Relaxed structures from a DFT study of Al(N(CH3)2)Br adsorbed on Al-terminated Al3Ti(110)

They can include metastable forms and reference structures, such as a clean host or a free molecule. Learned potentials proposed many of the starting structures, and made any amorphous part.

A slab (Al67BrC2H6NTi18), relaxed in rev-vdW-DF2 with the first 48 atoms held:
95
Lattice="10.842 0 0 -2.7105 12.9145 0 0 0 25" pbc="T T F"
Al 1.355 2.152 6
Al 4.066 2.152 6
Al 6.776 2.152 6
Al 9.487 2.152 6
Al -1.355 6.457 6
Al 1.355 6.457 6
Al 4.066 6.457 6
Al 6.776 6.457 6
Al -1.355 10.762 6
Al 1.355 10.762 6
Al 4.066 10.762 6
Al 6.776 10.762 6
Al 0 0 7.355
Ti 2.711 0 7.355
Al 5.421 0 7.355
Ti 8.132 0 7.355
Ti 0 4.305 7.355
Al 2.71 4.305 7.355
Ti 5.421 4.305 7.355
Al 8.132 4.305 7.355
Al 0 8.61 7.355
Ti 2.711 8.61 7.355
Al 5.421 8.61 7.355
Ti 8.131 8.61 7.355
Al 1.355 2.152 8.71
Al 4.066 2.152 8.71
Al 6.776 2.152 8.71
Al 9.487 2.152 8.71
Al -1.355 6.457 8.71
Al 1.355 6.457 8.71
Al 4.066 6.457 8.71
Al 6.776 6.457 8.71
Al -1.355 10.762 8.71
Al 1.355 10.762 8.71
Al 4.066 10.762 8.71
Al 6.776 10.762 8.71
Ti 0 0 10.066
Al 2.711 0 10.066
Ti 5.421 0 10.066
Al 8.132 0 10.066
Al 0 4.305 10.066
Ti 2.71 4.305 10.066
Al 5.421 4.305 10.066
Ti 8.132 4.305 10.066
Ti 0 8.61 10.066
Al 2.711 8.61 10.066
Ti 5.421 8.61 10.066
Al 8.131 8.61 10.066
Al 9.49 2.149 11.408
Al 1.357 2.154 11.408
Al 4.067 2.155 11.414
Al 6.779 2.151 11.409
Al 1.351 6.462 11.38
Al 4.059 6.454 11.444
Al 6.776 6.452 11.379
Al 9.485 6.454 11.405
Al -1.361 10.767 11.406
Al 1.353 10.773 11.388
Al 4.063 10.759 11.412
Al 6.77 10.761 11.406
Ti 2.703 0.003 12.787
Ti 0.007 4.306 12.777
Ti 5.437 4.308 12.789
Ti 2.688 8.613 12.776
Ti 8.123 8.607 12.777
Ti 5.417 12.907 12.79
Al -0.033 8.634 12.909
Al 5.421 8.554 12.922
Al 10.835 0.001 12.968
Al 2.729 4.339 13.001
Al 8.148 4.283 12.951
Al 2.704 12.905 12.989
Al 6.831 6.427 14.006
Al 1.309 6.454 13.983
Al 4.076 10.749 14.05
Al 1.303 10.782 14.04
Al 1.362 2.155 14.058
Al 4.07 2.161 14.067
Al 6.772 2.154 14.064
Al 9.49 2.151 14.065
Al -1.352 6.464 14.058
Al 6.767 10.748 14.055
Al -1.381 10.759 14.062
Al 4.152 6.417 14.232
Al 2.715 8.484 15.393
N 3.902 7.105 16.132
H 5.604 8.383 16.16
H 2.333 5.725 16.558
C 5.112 7.633 16.799
C 3.253 6.117 17.023
H 5.834 6.821 17.001
H 3.931 5.266 17.212
Br 1.614 9.476 17.208
H 4.844 8.107 17.759
H 2.982 6.581 17.986

A slab (Al67BrC2H6NTi18), relaxed in rev-vdW-DF2 with the first 48 atoms held:
95
Lattice="10.842 0 0 -2.7105 12.9145 0 0 0 25" pbc="T T F"
Al 1.355 2.152 6
Al 4.066 2.152 6
Al 6.776 2.152 6
Al 9.487 2.152 6
Al -1.355 6.457 6
Al 1.355 6.457 6
Al 4.066 6.457 6
Al 6.776 6.457 6
Al -1.355 10.762 6
Al 1.355 10.762 6
Al 4.066 10.762 6
Al 6.776 10.762 6
Al 0 0 7.355
Ti 2.711 0 7.355
Al 5.421 0 7.355
Ti 8.132 0 7.355
Ti 0 4.305 7.355
Al 2.71 4.305 7.355
Ti 5.421 4.305 7.355
Al 8.132 4.305 7.355
Al 0 8.61 7.355
Ti 2.711 8.61 7.355
Al 5.421 8.61 7.355
Ti 8.131 8.61 7.355
Al 1.355 2.152 8.71
Al 4.066 2.152 8.71
Al 6.776 2.152 8.71
Al 9.487 2.152 8.71
Al -1.355 6.457 8.71
Al 1.355 6.457 8.71
Al 4.066 6.457 8.71
Al 6.776 6.457 8.71
Al -1.355 10.762 8.71
Al 1.355 10.762 8.71
Al 4.066 10.762 8.71
Al 6.776 10.762 8.71
Ti 0 0 10.066
Al 2.711 0 10.066
Ti 5.421 0 10.066
Al 8.132 0 10.066
Al 0 4.305 10.066
Ti 2.71 4.305 10.066
Al 5.421 4.305 10.066
Ti 8.132 4.305 10.066
Ti 0 8.61 10.066
Al 2.711 8.61 10.066
Ti 5.421 8.61 10.066
Al 8.131 8.61 10.066
Al 9.491 2.147 11.38
Al 1.356 2.155 11.405
Al 4.066 2.157 11.379
Al 6.783 2.156 11.444
Al 1.352 6.461 11.408
Al 4.064 6.458 11.409
Al 6.775 6.455 11.413
Al 9.485 6.456 11.408
Al -1.35 10.757 11.406
Al 1.362 10.763 11.407
Al 4.068 10.766 11.412
Al 6.779 10.752 11.388
Ti 2.72 0.003 12.777
Ti -0.006 4.303 12.777
Ti 5.406 4.302 12.788
Ti 2.715 8.616 12.79
Ti 8.139 8.607 12.788
Ti 5.444 12.912 12.778
Al 5.422 0.055 12.922
Al 2.695 4.327 12.95
Al -2.676 12.891 12.908
Al 8.114 4.271 13
Al 0.007 8.608 12.969
Al 5.429 8.618 12.989
Al 4.013 2.183 14.006
Al 9.536 2.156 13.983
Al 6.83 10.742 14.039
Al 4.057 10.773 14.049
Al 1.354 2.146 14.058
Al 6.773 6.447 14.067
Al 1.353 6.458 14.065
Al 4.07 6.456 14.064
Al 9.481 6.454 14.058
Al -1.328 10.765 14.062
Al 1.366 10.777 14.054
Al 6.692 2.192 14.231
Al 8.128 0.124 15.397
N 6.939 1.507 16.131
H 5.238 0.228 16.162
H 8.5 2.899 16.548
C 5.731 0.98 16.799
H 5.008 1.792 17
C 7.59 2.495 17.021
H 6.906 3.339 17.221
Br 6.511 12.046 17.215
H 5.998 0.508 17.76
H 7.874 2.028 17.979

A slab (Al67BrC2H6NTi18), relaxed in rev-vdW-DF2 with the first 48 atoms held:
95
Lattice="10.842 0 0 -2.7105 12.9145 0 0 0 25" pbc="T T F"
Al 1.355 2.152 6
Al 4.066 2.152 6
Al 6.776 2.152 6
Al 9.487 2.152 6
Al -1.355 6.457 6
Al 1.355 6.457 6
Al 4.066 6.457 6
Al 6.776 6.457 6
Al -1.355 10.762 6
Al 1.355 10.762 6
Al 4.066 10.762 6
Al 6.776 10.762 6
Al 0 0 7.355
Ti 2.711 0 7.355
Al 5.421 0 7.355
Ti 8.132 0 7.355
Ti 0 4.305 7.355
Al 2.71 4.305 7.355
Ti 5.421 4.305 7.355
Al 8.132 4.305 7.355
Al 0 8.61 7.355
Ti 2.711 8.61 7.355
Al 5.421 8.61 7.355
Ti 8.131 8.61 7.355
Al 1.355 2.152 8.71
Al 4.066 2.152 8.71
Al 6.776 2.152 8.71
Al 9.487 2.152 8.71
Al -1.355 6.457 8.71
Al 1.355 6.457 8.71
Al 4.066 6.457 8.71
Al 6.776 6.457 8.71
Al -1.355 10.762 8.71
Al 1.355 10.762 8.71
Al 4.066 10.762 8.71
Al 6.776 10.762 8.71
Ti 0 0 10.066
Al 2.711 0 10.066
Ti 5.421 0 10.066
Al 8.132 0 10.066
Al 0 4.305 10.066
Ti 2.71 4.305 10.066
Al 5.421 4.305 10.066
Ti 8.132 4.305 10.066
Ti 0 8.61 10.066
Al 2.711 8.61 10.066
Ti 5.421 8.61 10.066
Al 8.131 8.61 10.066
Al 1.368 2.163 11.421
Al 4.077 2.151 11.404
Al 6.781 2.153 11.403
Al 9.491 2.154 11.415
Al 1.347 6.462 11.408
Al 4.056 6.452 11.41
Al 6.772 6.459 11.41
Al 9.483 6.463 11.41
Al -1.343 10.747 11.439
Al 1.367 10.77 11.395
Al 4.069 10.76 11.4
Al 6.775 10.759 11.369
Al -2.645 12.881 12.746
Ti 2.74 0.005 12.762
Ti -0.003 4.317 12.773
Ti 5.413 4.305 12.783
Ti 2.694 8.61 12.775
Ti 8.116 8.617 12.78
Ti 8.177 0.003 12.854
Al 5.391 8.559 12.933
Al 5.447 0.009 12.967
Al 2.703 4.32 12.972
Al 8.119 4.346 12.954
Al -0.022 8.636 13.021
Al 4.055 2.164 14.048
Al 4.032 10.731 14.046
Al 6.718 10.666 13.962
Al 1.35 10.774 14.031
Al 1.329 2.141 14.082
Al 6.768 2.178 14.057
Al 9.495 2.254 14.076
Al 1.346 6.458 14.061
Al 4.054 6.456 14.073
Al 6.765 6.466 14.072
Al 9.476 6.474 14.068
Al -1.379 10.845 14.247
Al 7.616 12.859 15.348
H 2.461 0.105 16.115
N -1.84 11.603 16.067
H 7.601 10.052 16.523
C -0.733 12.29 16.778
C 8.429 10.598 17
H 0.027 11.556 17.099
Br 9.358 0.791 17.316
H -1.639 9.864 17.283
H -1.117 12.811 17.672
H 8.05 11.088 17.912
